Relaxed surfaces of In3S4 (Fd-3m)

Miller indices refer to the conventional cell with roughly a = 11.1 Å. A slab's termination, or an adsorbate's site, needn't be the most stable one. Unless it was free, the lattice is the bulk crystal's, which may come from another functional.

A (111) slab (12 In and 16 S atoms), relaxed in r2SCAN with the first 11 atoms held:
28
Lattice="7.8146 0 0 -3.9073 6.7677 0 0 0 26.3037" pbc="T T F"
S 1.954 3.384 11.793
S 4.04 0.076 11.901
S 7.682 0.076 11.901
S 5.861 3.231 11.901
In -1.954 5.64 12.753
In 5.861 1.128 13.551
In 1.954 3.384 14.348
S -0.132 2.179 15.2
S 4.04 2.179 15.2
S 1.954 5.793 15.2
S -1.954 5.64 15.308
In 1.954 3.384 7.02
In -1.954 5.64 7.453
S 1.954 1.237 8.925
S 0.094 4.457 8.925
S 3.813 4.457 8.925
S 5.861 1.128 9.029
In 0.008 2.261 10.218
In 3.899 2.261 10.218
In 1.954 5.63 10.218
In 3.921 0.008 16.823
In 7.801 0.008 16.823
In 5.861 3.368 16.823
In 1.954 3.384 17.95
S 5.861 1.128 18.081
S 1.954 0.981 18.247
S -0.127 4.585 18.247
S 4.035 4.585 18.247

A (111) slab (24 In and 32 S atoms), relaxed in r2SCAN:
56
Lattice="7.8146 0 0 0 13.5354 0 0 0 27.1013" pbc="T T F"
In 5.861 3.528 7.018
In 1.954 5.644 7.429
S 0.14 11.216 8.837
S 3.768 11.216 8.837
S 1.954 7.989 8.884
S 5.861 1.229 8.987
S 4.021 4.407 8.984
S 7.701 4.407 8.984
S 5.861 7.864 9.005
S 1.954 1.12 9.145
In 5.861 12.344 9.135
In 0.041 8.938 10.154
In 3.866 8.938 10.154
In 5.861 5.619 10.278
In 1.954 12.403 10.307
In 0.034 2.295 10.385
In 3.873 2.295 10.385
S 1.954 10.156 11.726
S 5.861 3.348 11.877
S 4.044 6.851 11.924
S 7.678 6.851 11.924
S 5.861 10.048 11.868
S 0.099 0.028 11.999
S 3.809 0.028 11.999
S 1.954 3.235 12.025
In 1.954 5.681 12.735
In 5.861 12.35 12.914
In 5.861 7.952 13.486
In 1.954 1.072 13.615
In 1.954 10.209 14.187
In 5.861 3.343 14.366
S 5.861 5.789 15.076
S 4.006 8.996 15.103
S 7.716 8.996 15.103
S 0.136 2.172 15.177
S 3.771 2.172 15.177
S 1.954 5.675 15.224
S 1.954 12.511 15.233
S 5.861 12.403 15.375
In 3.942 6.729 16.716
In 7.78 6.729 16.716
In 1.954 3.405 16.823
In 5.861 10.156 16.795
In 3.948 0.085 16.947
In 7.774 0.085 16.947
S 5.861 7.903 17.957
In 1.954 10.215 17.966
S 1.954 1.159 18.096
S 0.113 4.616 18.118
S 3.794 4.616 18.118
S 1.954 7.794 18.114
S 5.861 1.034 18.217
S 4.047 11.343 18.264
S 7.675 11.343 18.264
In 5.861 3.379 19.672
In 1.954 5.495 20.084

A (311) slab (48 In and 64 S atoms), relaxed in r2SCAN:
112
Lattice="13.5354 0 0 4.5118 14.9639 0 0 0 27.6687" pbc="T T F"
In 7.906 7.827 7.064
In 13.284 10.533 7.527
S 4.007 8.977 7.732
In 12.173 2.434 7.792
S 1.467 1.627 7.918
S 7.925 1.555 7.979
S 11.498 12.765 8
S 9.195 5.54 8.064
S 10.286 9.052 8.051
S 2.423 5.379 8.283
S 4.676 12.899 8.285
In 4.372 6.928 9.044
In 5.397 10.506 9.048
In 3.175 3.029 9.089
In 6.565 14.484 9.1
In 8.029 3.648 9.205
In 10.991 6.883 9.236
In 13.081 14.438 9.161
In 10.14 11.198 9.314
S 4.341 0.713 9.568
S 5.523 4.474 9.59
S 7.707 11.939 9.601
S 6.668 8.205 9.704
S 11.08 0.585 9.811
S 12.337 4.619 9.829
S 13.303 8.035 9.813
S 14.511 12.203 9.766
In 16.742 13.329 10.334
In 14.537 5.847 10.357
S 2.266 3.607 11.433
S 3.288 6.989 11.394
S 4.478 11.075 11.386
S 5.506 14.463 11.441
S 9.122 3.38 11.552
S 11.337 10.85 11.573
S 12.429 14.623 11.628
In 5.483 0.388 11.719
S 10.233 7.105 11.67
In 7.823 7.841 11.819
In 4.581 4.741 12.061
In 6.792 12.226 12.077
In 13.564 12.23 12.135
In 10.213 1.019 12.16
In 11.364 4.711 12.192
In 12.484 8.492 12.178
In 1.109 1.718 12.61
In 3.323 9.197 12.577
S 13.477 6.145 12.931
S 15.694 13.624 12.896
S 12.257 2.423 13.103
S 5.624 2.534 13.073
S 6.674 5.979 13.085
S 14.485 9.93 13.075
S 7.886 10.037 13.079
S 8.907 13.486 13.067
In 7.899 3.713 13.82
In 10.148 11.251 13.849
S 9.14 1.478 14.602
S 10.162 4.927 14.589
S 3.562 5.034 14.594
S 11.373 8.985 14.584
S 12.423 12.43 14.595
S 5.79 12.541 14.565
S 4.57 8.819 14.738
S 2.353 1.34 14.773
In 14.724 5.767 15.092
In 16.938 13.246 15.059
In 4.483 2.734 15.533
In 5.563 6.472 15.49
In 6.683 10.253 15.477
In 7.834 13.945 15.508
In 11.255 2.737 15.592
In 13.466 10.223 15.608
In 10.224 7.123 15.849
In 12.564 14.575 15.949
S 5.619 0.341 16.041
S 7.814 7.859 15.999
S 6.71 4.114 16.096
S 8.925 11.584 16.117
S 12.541 0.501 16.228
S 15.781 11.357 16.236
S 13.569 3.889 16.283
S 14.759 7.975 16.275
In 1.305 1.635 17.335
In 3.51 9.117 17.312
S 5.71 10.345 17.84
S 3.536 2.76 17.903
S 4.744 6.929 17.855
S 6.967 14.379 17.858
S 11.379 6.759 17.965
S 10.34 3.025 18.067
S 12.524 10.489 18.079
S 13.706 14.251 18.101
In 7.907 3.766 18.355
In 7.056 8.081 18.433
In 4.966 0.526 18.508
In 10.019 11.316 18.463
In 11.482 0.48 18.569
In 12.65 4.458 18.621
In 13.675 8.035 18.625
In 14.872 11.935 18.58
S 13.371 2.065 19.384
S 15.624 9.585 19.386
S 7.761 5.912 19.617
S 8.852 9.424 19.605
S 6.55 2.198 19.668
S 10.122 13.409 19.69
S 16.58 13.337 19.751
S 14.04 5.987 19.936
In 5.874 12.53 19.876
In 4.763 4.431 20.142
In 10.141 7.137 20.605

A (210) slab (30 In and 40 S atoms), relaxed in r2SCAN with the first 23 atoms held:
70
Lattice="11.0516 0 0 -5.5258 12.356 0 0 0 26.6124" pbc="T T F"
S 5.432 11.162 11.044
In 6.907 3.089 11.536
S -0.094 7.372 12.029
S 2.669 1.361 12.112
S 8.382 1.11 12.196
In 0 1.236 12.154
In -2.763 7.414 12.154
S 5.619 7.455 12.28
In -1.381 11.738 12.772
S 0.094 3.665 13.264
S 2.856 10.01 13.348
In 2.763 3.707 13.39
S -2.856 9.759 13.432
In 5.526 9.885 13.39
S 5.432 3.749 13.515
In 1.381 8.031 14.008
S 5.432 12.314 14.5
In 8.289 0 14.625
In 5.526 6.178 14.625
S 8.195 6.304 14.584
S 2.856 6.052 14.667
S 5.619 0.042 14.751
In -1.381 4.325 15.243
In 2.709 9.851 6.961
S 7.793 4.152 7.129
In 9.653 1.948 7.344
S 3.117 3.7 7.3
S -0.035 9.806 7.456
In 5.421 4.072 7.837
In -4.375 10.357 8.436
S 3.021 0.05 8.51
S 5.633 6.48 8.51
S -0.202 6.041 8.609
S 2.436 12.272 8.6
In 8.251 6.01 8.743
In -0.1 11.96 8.766
In 2.696 2.382 9.355
In -0.034 8.423 9.518
S 2.62 8.705 9.714
S 5.429 2.353 9.758
S -2.65 8.393 9.8
S 0.153 2.514 9.899
In 4.094 6.836 10.373
In 2.854 11.082 10.827
In 0.121 4.931 10.852
S 2.728 4.811 11.025
S 8.427 4.966 11.095
S 0.151 10.885 11.06
S 5.617 8.583 15.623
S 8.139 2.428 15.661
S -0.14 8.784 15.778
S 2.77 2.596 15.913
In 5.44 2.467 15.984
In -2.93 8.772 16.027
In 1.223 0.534 16.63
S 2.716 11.131 16.822
S 5.294 4.877 16.884
In 2.583 5.007 17.003
S -2.629 11.122 17.114
S -0.047 4.918 17.157
In 0.062 11.202 17.243
In 8.51 1.056 17.822
In -0.023 7.515 18.019
S 6.006 1.26 18.215
S -2.552 7.503 18.195
S -0.217 1.283 18.482
In 7.869 4.943 18.518
S 2.265 6.722 18.731
S 0.334 9.735 19.237
In 3.077 9.394 19.309
